Relaxed crystal structures

WReCl7 (C2/m), relaxed in r2SCAN+U+rVV10:
{"group": "C2/m", "cell": {"a": 6.083, "b": 24.676, "c": 6.143, "beta": 108.86}, "sites": [["W", "4g", 0, 0.0721, 0], ["Re", "4g", 0, 0.3526, 0], ["Cl", "4i", 0.2358, 0, 0.2455], ["Cl", "8j", 0.7411, 0.0745, 0.2362], ["Cl", "8j", 0.256, 0.1426, 0.2367], ["Cl", "8j", 0.7279, 0.2094, 0.2391]]}

CsWCl4 (Cmcm), relaxed in r2SCAN+U+rVV10:
{"group": "Cmcm", "cell": {"a": 4.951, "b": 16.104, "c": 9.666}, "sites": [["W", "4a", 0, 0, 0], ["Cl", "4b", 0, 0.5, 0], ["Cl", "4c", 0, 0.0314, 0.25], ["Cl", "8f", 0, 0.1506, 0.9752], ["Cs", "4c", 0, 0.6865, 0.25]]}

Cs3W2Cl9 (R3m), relaxed in r2SCAN+U+rVV10:
{"group": "R3m", "cell": {"a": 7.226, "c": 26.792}, "sites": [["Cs", "3a", 0, 0, 0.6667], ["Cs", "3a", 0, 0, 0.4529], ["Cs", "3a", 0, 0, 0.2157], ["W", "3a", 0, 0, 0.0554], ["W", "3a", 0, 0, 0.9417], ["Cl", "9b", 0.1621, 0.8379, -0.0013], ["Cl", "9b", 0.8401, 0.1599, 0.1055], ["Cl", "9b", 0.8376, 0.1624, 0.8933]]}

NbWCl6 (C2), relaxed in r2SCAN+U+rVV10:
{"group": "C2", "cell": {"a": 6.176, "b": 9.989, "c": 6.015, "beta": 90.99}, "sites": [["W", "2a", 0, 0.1716, 0], ["Nb", "2a", 0, 0.8831, 0], ["Cl", "4c", 0.175, 0.0262, 0.2717], ["Cl", "4c", 0.6734, 0.1946, 0.2278], ["Cl", "4c", 0.1708, 0.3578, 0.2249]]}

WCl3 (Pm-3m), relaxed in r2SCAN+U+rVV10:
{"group": "Pm-3m", "cell": {"a": 4.897}, "sites": [["W", "1a", 0, 0, 0], ["Cl", "3d", 0.5, 0, 0]]}
